Relaxed structures from a DFT study of HfCl4 adsorbed on α-quartz SiO2(0001) with 9.7 geminal silanols per nm²

They can include metastable forms and reference structures, such as a clean host or a free molecule. Learned potentials proposed many of the starting structures, and made any amorphous part.

A slab (Cl4H28HfO84Si35), relaxed in r2SCAN+rVV10 with the first 56 atoms held:
152
Lattice="12.8783 0 0 -6.4392 11.153 0 0 0 30" pbc="T T F"
O 4.898 0.035 5
H 0.004 0.703 5.009
O 0.299 1.628 5
H 8.283 2.296 5.009
O 8.578 3.221 5
H 3.683 3.89 5.009
O 3.978 4.815 5
H -0.916 5.483 5.009
O -0.621 6.408 5
H 7.363 7.076 5.009
O 7.658 8.001 5
H 2.764 8.669 5.009
O 3.058 9.595 5
H -1.836 10.263 5.009
H 6.634 0.006 5.192
H 2.035 1.599 5.192
H 10.314 3.192 5.192
H 5.714 4.786 5.192
H 1.115 6.379 5.192
H -3.485 7.972 5.192
H 4.794 9.565 5.192
O 7.541 0.274 5.441
O 2.942 1.867 5.441
O -1.658 3.46 5.441
O 6.621 5.053 5.441
O 2.022 6.647 5.441
O -2.578 8.24 5.441
O 5.701 9.833 5.441
Si 4.106 0.968 6.098
Si -0.493 2.562 6.098
Si 7.786 4.155 6.098
Si 3.187 5.748 6.098
Si -1.413 7.341 6.098
Si 6.866 8.935 6.098
Si 2.267 10.528 6.098
O 9.677 0.513 6.697
O 5.077 2.107 6.697
O 0.478 3.7 6.697
O 8.757 5.293 6.697
O 4.157 6.887 6.697
O -0.442 8.48 6.697
O -5.042 10.073 6.697
O -0.869 1.538 7.291
O 7.41 3.131 7.291
O 2.81 4.724 7.291
O -1.789 6.317 7.291
O 6.49 7.911 7.291
O 1.891 9.504 7.291
O -2.709 11.097 7.291
Si 10.744 0.739 7.89
Si 6.144 2.333 7.89
Si 1.545 3.926 7.89
Si -3.054 5.519 7.89
Si 5.224 7.113 7.89
Si 0.625 8.706 7.89
Si -3.974 10.299 7.89
O 6.617 0.913 8.484
O 2.033 2.504 8.464
O 10.304 4.104 8.487
O 5.701 5.69 8.476
O 1.094 7.286 8.494
O -3.501 8.882 8.491
O 4.776 10.47 8.485
O 10.076 1.579 9.098
O 5.464 3.163 9.097
O 0.865 4.754 9.1
O 9.139 6.359 9.093
O 4.538 7.938 9.093
O -0.063 9.542 9.091
O -4.644 11.136 9.1
Si 1.753 1.485 9.684
Si 10.039 3.073 9.704
Si 5.424 4.662 9.689
Si 0.812 6.25 9.702
Si -3.776 7.851 9.706
Si 4.484 9.434 9.691
Si -0.101 11.035 9.696
O 0.299 1.712 10.339
O 3.015 9.634 10.33
O 4.887 0.103 10.371
O 8.581 3.28 10.367
O 3.967 4.874 10.354
O -0.64 6.457 10.374
O 7.654 8.084 10.385
O 7.469 0.111 10.826
O 2.889 1.74 10.809
O -1.696 3.32 10.823
O 6.562 4.896 10.811
O 1.944 6.468 10.837
O -2.637 8.079 10.831
O 5.606 9.654 10.832
Si 4.163 1.024 11.483
Si -0.416 2.598 11.486
Si 7.859 4.21 11.476
Si 3.257 5.795 11.475
Si -1.347 7.383 11.501
Si 6.906 8.985 11.503
Si 2.333 10.564 11.466
O 9.853 0.488 11.964
O 5.211 2.115 12.049
O 8.911 5.307 12
O 4.307 6.895 11.997
O -0.279 8.473 12.016
O 0.667 3.644 12.073
O -4.964 10.117 12.055
O -0.872 1.704 12.734
O 3.664 0.171 12.756
O 7.396 3.357 12.768
O 2.838 4.923 12.778
O -1.793 6.535 12.799
O 6.481 8.116 12.796
O 1.906 9.719 12.772
Si 10.765 0.828 13.266
Si 6.199 2.417 13.298
Si 1.576 4.082 13.326
Si -3.039 5.63 13.294
Si 5.226 7.226 13.293
Si 0.662 8.827 13.29
Si -3.972 10.4 13.302
O 5.097 10.72 13.936
O 6.972 1.168 13.96
O -2.316 4.364 13.981
O 5.969 5.956 13.97
O 1.417 7.58 13.989
O -3.231 9.136 13.957
O 2.325 2.813 14.113
H 3.297 2.92 14.061
H 6.559 0.311 14.206
H 8.866 1.496 14.232
H 10.158 3.505 14.204
H 0.998 6.73 14.23
H -3.638 8.274 14.183
H 4.677 9.88 14.204
H -5.904 11.098 14.248
O 9.819 1.697 14.271
O 0.703 5.005 14.331
H 5.532 5.138 14.259
H 7.979 6.335 14.322
O 8.93 6.535 14.312
H 3.362 7.926 14.323
O 4.319 8.107 14.324
O -0.213 9.745 14.318
O 1.502 0.068 14.401
O 5.282 3.267 14.379
H -1.165 9.576 14.395
H -0.2 4.702 14.524
H 5.192 2.849 15.25
Cl -0.311 2.304 15.745
Cl 4.184 0.713 15.769
Hf 1.92 1.553 16.092
Cl 2.7 3.454 17.224
Cl 1.394 0.058 17.783

A slab (Cl4H28HfO84Si35), relaxed in r2SCAN+rVV10 with the first 56 atoms held:
152
Lattice="12.8783 0 0 -6.4392 11.153 0 0 0 30" pbc="T T F"
O 4.898 0.035 5
H 0.004 0.703 5.009
O 0.299 1.628 5
H 8.283 2.296 5.009
O 8.578 3.221 5
H 3.683 3.89 5.009
O 3.978 4.815 5
H -0.916 5.483 5.009
O -0.621 6.408 5
H 7.363 7.076 5.009
O 7.658 8.001 5
H 2.764 8.669 5.009
O 3.058 9.595 5
H -1.836 10.263 5.009
H 6.634 0.006 5.192
H 2.035 1.599 5.192
H 10.314 3.192 5.192
H 5.714 4.786 5.192
H 1.115 6.379 5.192
H -3.485 7.972 5.192
H 4.794 9.565 5.192
O 7.541 0.274 5.441
O 2.942 1.867 5.441
O -1.658 3.46 5.441
O 6.621 5.053 5.441
O 2.022 6.647 5.441
O -2.578 8.24 5.441
O 5.701 9.833 5.441
Si 4.106 0.968 6.098
Si -0.493 2.562 6.098
Si 7.786 4.155 6.098
Si 3.187 5.748 6.098
Si -1.413 7.341 6.098
Si 6.866 8.935 6.098
Si 2.267 10.528 6.098
O 9.677 0.513 6.697
O 5.077 2.107 6.697
O 0.478 3.7 6.697
O 8.757 5.293 6.697
O 4.157 6.887 6.697
O -0.442 8.48 6.697
O -5.042 10.073 6.697
O -0.869 1.538 7.291
O 7.41 3.131 7.291
O 2.81 4.724 7.291
O -1.789 6.317 7.291
O 6.49 7.911 7.291
O 1.891 9.504 7.291
O -2.709 11.097 7.291
Si 10.744 0.739 7.89
Si 6.144 2.333 7.89
Si 1.545 3.926 7.89
Si -3.054 5.519 7.89
Si 5.224 7.113 7.89
Si 0.625 8.706 7.89
Si -3.974 10.299 7.89
O 6.617 0.913 8.485
O 2.033 2.505 8.465
O 10.304 4.104 8.488
O 5.701 5.691 8.476
O 1.093 7.286 8.495
O -3.502 8.882 8.492
O 4.776 10.47 8.485
O 10.077 1.579 9.098
O 5.463 3.163 9.096
O 0.864 4.754 9.1
O 9.139 6.359 9.092
O 4.537 7.938 9.093
O -0.063 9.542 9.091
O -4.644 11.137 9.1
Si 1.753 1.485 9.684
Si 10.039 3.073 9.704
Si 5.423 4.662 9.689
Si 0.811 6.25 9.702
Si -3.777 7.851 9.706
Si 4.483 9.434 9.691
Si -0.102 11.035 9.697
O 0.298 1.712 10.338
O 3.014 9.634 10.329
O 4.886 0.103 10.371
O 8.58 3.279 10.368
O 3.966 4.875 10.352
O -0.642 6.456 10.374
O 7.653 8.083 10.385
O 7.468 0.111 10.827
O 2.887 1.739 10.809
O -1.696 3.32 10.824
O 6.56 4.894 10.812
O 1.942 6.467 10.838
O -2.639 8.077 10.832
O 5.605 9.654 10.832
Si 4.161 1.023 11.484
Si -0.416 2.597 11.487
Si 7.857 4.208 11.476
Si 3.257 5.794 11.475
Si -1.348 7.381 11.502
Si 6.905 8.984 11.503
Si 2.332 10.563 11.466
O 9.851 0.487 11.964
O 8.909 5.306 12
O 4.306 6.894 11.996
O -0.281 8.472 12.017
O 5.208 2.114 12.051
O 0.667 3.643 12.075
O -4.964 10.115 12.056
O -0.873 1.702 12.733
O 3.663 0.169 12.756
O 7.394 3.355 12.768
O 2.84 4.921 12.777
O -1.794 6.531 12.799
O 6.478 8.115 12.796
O 1.905 9.716 12.771
Si 10.763 0.826 13.267
Si 6.197 2.417 13.3
Si 1.579 4.079 13.326
Si -3.041 5.628 13.295
Si 5.224 7.226 13.294
Si 0.661 8.825 13.29
Si -3.973 10.397 13.302
O 5.094 10.719 13.938
O 6.969 1.167 13.963
O -2.322 4.362 13.984
O 5.967 5.956 13.971
O 1.415 7.578 13.99
O -3.232 9.134 13.958
O 2.33 2.81 14.111
H 3.302 2.917 14.058
H 6.557 0.309 14.208
H 8.864 1.494 14.233
H 10.151 3.502 14.203
H 0.998 6.729 14.232
H -3.639 8.271 14.183
H 4.673 9.88 14.206
O 9.817 1.696 14.27
O 0.71 5.001 14.336
H 5.529 5.138 14.26
H 7.977 6.335 14.323
O 8.928 6.535 14.311
H 3.359 7.924 14.322
O 4.316 8.106 14.324
O -0.212 9.745 14.318
H -5.905 11.094 14.251
O 1.501 0.065 14.402
O 5.28 3.267 14.38
H -1.164 9.574 14.399
H -0.188 4.693 14.541
H 5.184 2.847 15.249
Cl -0.311 2.303 15.743
Cl 4.182 0.709 15.769
Hf 1.92 1.552 16.091
Cl 2.705 3.456 17.214
Cl 1.395 0.06 17.786

A slab (Cl4H28HfO84Si35), relaxed in r2SCAN+rVV10 with the first 56 atoms held:
152
Lattice="12.8783 0 0 -6.4392 11.153 0 0 0 30" pbc="T T F"
O 4.898 0.035 5
H 0.004 0.703 5.009
O 0.299 1.628 5
H 8.283 2.296 5.009
O 8.578 3.221 5
H 3.683 3.89 5.009
O 3.978 4.815 5
H -0.916 5.483 5.009
O -0.621 6.408 5
H 7.363 7.076 5.009
O 7.658 8.001 5
H 2.764 8.669 5.009
O 3.058 9.595 5
H -1.836 10.263 5.009
H 6.634 0.006 5.192
H 2.035 1.599 5.192
H 10.314 3.192 5.192
H 5.714 4.786 5.192
H 1.115 6.379 5.192
H -3.485 7.972 5.192
H 4.794 9.565 5.192
O 7.541 0.274 5.441
O 2.942 1.867 5.441
O -1.658 3.46 5.441
O 6.621 5.053 5.441
O 2.022 6.647 5.441
O -2.578 8.24 5.441
O 5.701 9.833 5.441
Si 4.106 0.968 6.098
Si -0.493 2.562 6.098
Si 7.786 4.155 6.098
Si 3.187 5.748 6.098
Si -1.413 7.341 6.098
Si 6.866 8.935 6.098
Si 2.267 10.528 6.098
O 9.677 0.513 6.697
O 5.077 2.107 6.697
O 0.478 3.7 6.697
O 8.757 5.293 6.697
O 4.157 6.887 6.697
O -0.442 8.48 6.697
O -5.042 10.073 6.697
O -0.869 1.538 7.291
O 7.41 3.131 7.291
O 2.81 4.724 7.291
O -1.789 6.317 7.291
O 6.49 7.911 7.291
O 1.891 9.504 7.291
O -2.709 11.097 7.291
Si 10.744 0.739 7.89
Si 6.144 2.333 7.89
Si 1.545 3.926 7.89
Si -3.054 5.519 7.89
Si 5.224 7.113 7.89
Si 0.625 8.706 7.89
Si -3.974 10.299 7.89
O 6.606 0.912 8.492
O 2.025 2.508 8.483
O 10.292 4.096 8.483
O 5.702 5.696 8.487
O 1.101 7.286 8.482
O -3.496 8.881 8.487
O 4.778 10.47 8.48
O 10.063 1.57 9.095
O 5.466 3.169 9.095
O 0.867 4.763 9.095
O 9.149 6.352 9.096
O 4.538 7.944 9.092
O -0.05 9.542 9.099
O -4.652 11.137 9.095
Si 1.754 1.48 9.698
Si 10.018 3.066 9.697
Si 5.427 4.663 9.699
Si 0.83 6.258 9.699
Si -3.768 7.846 9.697
Si 4.496 9.44 9.691
Si -0.093 11.035 9.709
O 4.9 0.081 10.404
O 0.303 1.703 10.371
O 8.564 3.27 10.37
O 3.974 4.874 10.369
O -0.621 6.476 10.372
O 7.649 8.051 10.356
O 3.046 9.654 10.365
O 7.496 0.13 10.82
O 2.897 1.712 10.818
O -1.72 3.304 10.818
O 6.564 4.893 10.825
O 1.973 6.497 10.818
O -2.635 8.081 10.827
O 5.637 9.671 10.813
Si 4.175 1.019 11.507
Si -0.41 2.642 11.478
Si 7.86 4.204 11.488
Si 3.27 5.811 11.483
Si -1.333 7.4 11.493
Si 6.934 8.982 11.465
Si 2.353 10.596 11.484
O 9.876 0.525 11.99
O 5.236 2.103 12.045
O 0.634 3.763 11.976
O 8.931 5.295 11.995
O 4.341 6.896 12.003
O -0.272 8.497 12.011
O -4.88 10.094 11.962
O 3.687 0.183 12.806
O -0.84 1.798 12.788
O 7.414 3.369 12.797
O 2.815 4.966 12.785
O -1.777 6.543 12.788
O 6.51 8.154 12.783
O 1.904 9.763 12.791
Si -3.929 10.335 13.247
Si 10.806 0.873 13.274
Si 6.176 2.467 13.317
Si 1.531 4.122 13.28
Si -3.022 5.636 13.282
Si 5.261 7.257 13.292
Si 0.66 8.858 13.291
O -3.149 9.077 13.877
O 5.155 10.761 13.923
O 6.929 1.223 14.02
O 2.21 2.844 14.019
O -2.268 4.383 13.975
O 6 6.01 14.006
O 1.411 7.608 13.989
H -3.574 8.233 14.149
H -5.923 10.953 14.122
H 6.517 0.362 14.238
H 10.206 3.526 14.208
H 5.592 5.146 14.21
H 0.987 6.753 14.205
H 4.745 9.901 14.158
H 8.931 1.531 14.316
O 9.886 1.722 14.321
O 5.277 3.385 14.331
H -0.343 4.819 14.284
O 0.611 5.02 14.286
H 7.997 6.35 14.338
O 8.954 6.527 14.313
H 3.391 7.988 14.29
O 4.346 8.177 14.287
H -1.192 9.559 14.348
O -0.241 9.758 14.314
H 4.334 3.163 14.392
O -4.966 10.997 14.376
H 1.659 2.368 14.657
Cl 3.872 0.326 16.207
Cl 0.18 1.719 16.355
Cl 7.212 8.859 16.455
Hf -4.819 11.03 16.669
Cl -4.715 11.117 18.981

A slab (H28O84Si35), relaxed in r2SCAN+rVV10 with the first 56 atoms held:
147
Lattice="12.8783 0 0 -6.4392 11.153 0 0 0 26" pbc="T T F"
O 4.898 0.035 5
H 0.004 0.703 5.009
O 0.299 1.628 5
H 8.283 2.296 5.009
O 8.578 3.221 5
H 3.683 3.89 5.009
O 3.978 4.815 5
H -0.916 5.483 5.009
O -0.621 6.408 5
H 7.363 7.076 5.009
O 7.658 8.001 5
H 2.764 8.669 5.009
O 3.058 9.595 5
H -1.836 10.263 5.009
H 6.634 0.006 5.192
H 2.035 1.599 5.192
H 10.314 3.192 5.192
H 5.714 4.786 5.192
H 1.115 6.379 5.192
H -3.485 7.972 5.192
H 4.794 9.565 5.192
O 7.541 0.274 5.441
O 2.942 1.867 5.441
O -1.658 3.46 5.441
O 6.621 5.053 5.441
O 2.022 6.647 5.441
O -2.578 8.24 5.441
O 5.701 9.833 5.441
Si 4.106 0.968 6.098
Si -0.493 2.562 6.098
Si 7.786 4.155 6.098
Si 3.187 5.748 6.098
Si -1.413 7.341 6.098
Si 6.866 8.935 6.098
Si 2.267 10.528 6.098
O 9.677 0.513 6.697
O 5.077 2.107 6.697
O 0.478 3.7 6.697
O 8.757 5.293 6.697
O 4.157 6.887 6.697
O -0.442 8.48 6.697
O -5.042 10.073 6.697
O -0.869 1.538 7.291
O 7.41 3.131 7.291
O 2.81 4.724 7.291
O -1.789 6.317 7.291
O 6.49 7.911 7.291
O 1.891 9.504 7.291
O -2.709 11.097 7.291
Si 10.744 0.739 7.89
Si 6.144 2.333 7.89
Si 1.545 3.926 7.89
Si -3.054 5.519 7.89
Si 5.224 7.113 7.89
Si 0.625 8.706 7.89
Si -3.974 10.299 7.89
O 6.601 0.912 8.494
O 2.023 2.507 8.481
O 10.298 4.096 8.476
O 5.704 5.695 8.488
O 1.104 7.289 8.486
O -3.5 8.879 8.485
O 4.791 10.477 8.486
O 10.053 1.569 9.089
O 5.465 3.168 9.095
O 0.862 4.759 9.09
O 9.146 6.353 9.097
O 4.553 7.95 9.097
O -0.058 9.543 9.096
O -4.65 11.137 9.097
Si 1.749 1.48 9.698
Si 10.013 3.065 9.687
Si 5.419 4.662 9.696
Si 0.816 6.252 9.692
Si -3.769 7.849 9.701
Si 4.522 9.445 9.7
Si -0.1 11.034 9.71
O 8.552 3.284 10.342
O -0.644 6.46 10.343
O 4.904 0.092 10.425
O 0.297 1.704 10.368
O 3.958 4.874 10.351
O 7.661 8.063 10.381
O 3.064 9.658 10.363
O 7.493 0.122 10.819
O 2.894 1.72 10.815
O -1.738 3.295 10.818
O 6.543 4.886 10.839
O 1.944 6.479 10.829
O -2.624 8.084 10.817
O 5.659 9.68 10.827
Si 4.163 1.028 11.519
Si -0.425 2.634 11.479
Si 7.854 4.199 11.475
Si 3.25 5.798 11.473
Si -1.331 7.388 11.476
Si 6.956 8.999 11.5
Si 2.358 10.596 11.474
O 9.853 0.547 11.98
O 0.6 3.777 11.967
O 8.913 5.29 12.003
O 4.309 6.903 11.977
O -0.239 8.46 11.982
O -4.853 10.084 12.024
O 5.214 2.142 12.051
O 3.692 0.228 12.838
O -0.857 1.788 12.784
O 7.427 3.328 12.772
O 2.823 4.939 12.779
O -1.769 6.524 12.768
O 6.492 8.135 12.788
O 1.917 9.753 12.78
Si 10.78 0.88 13.272
Si 6.21 2.406 13.293
Si 1.52 4.101 13.261
Si -3.015 5.628 13.273
Si 5.227 7.254 13.265
Si 0.674 8.84 13.266
Si -3.9 10.34 13.323
O -2.984 9.08 13.801
O 6.944 1.152 13.994
O 2.009 2.747 13.988
O -2.273 4.379 13.978
O 5.947 5.973 13.961
O 1.419 7.609 14.002
O 5.056 10.77 13.971
H 6.547 0.263 14.144
H 5.489 5.138 14.143
H -3.404 8.267 14.143
H 2.944 2.652 14.193
H 10.207 3.506 14.17
H 1.01 6.732 14.17
H -1.22 9.539 14.208
H 4.64 9.911 14.171
H 8.911 1.56 14.28
O 9.859 1.776 14.291
H -0.316 4.848 14.283
O 0.634 5.056 14.253
H 8.013 6.394 14.277
O 8.974 6.527 14.314
H 3.354 7.944 14.274
O 4.31 8.133 14.291
O -0.263 9.745 14.258
O 5.295 3.23 14.399
H -5.704 11.095 14.404
O -4.784 10.85 14.565
H 5.539 3.082 15.317
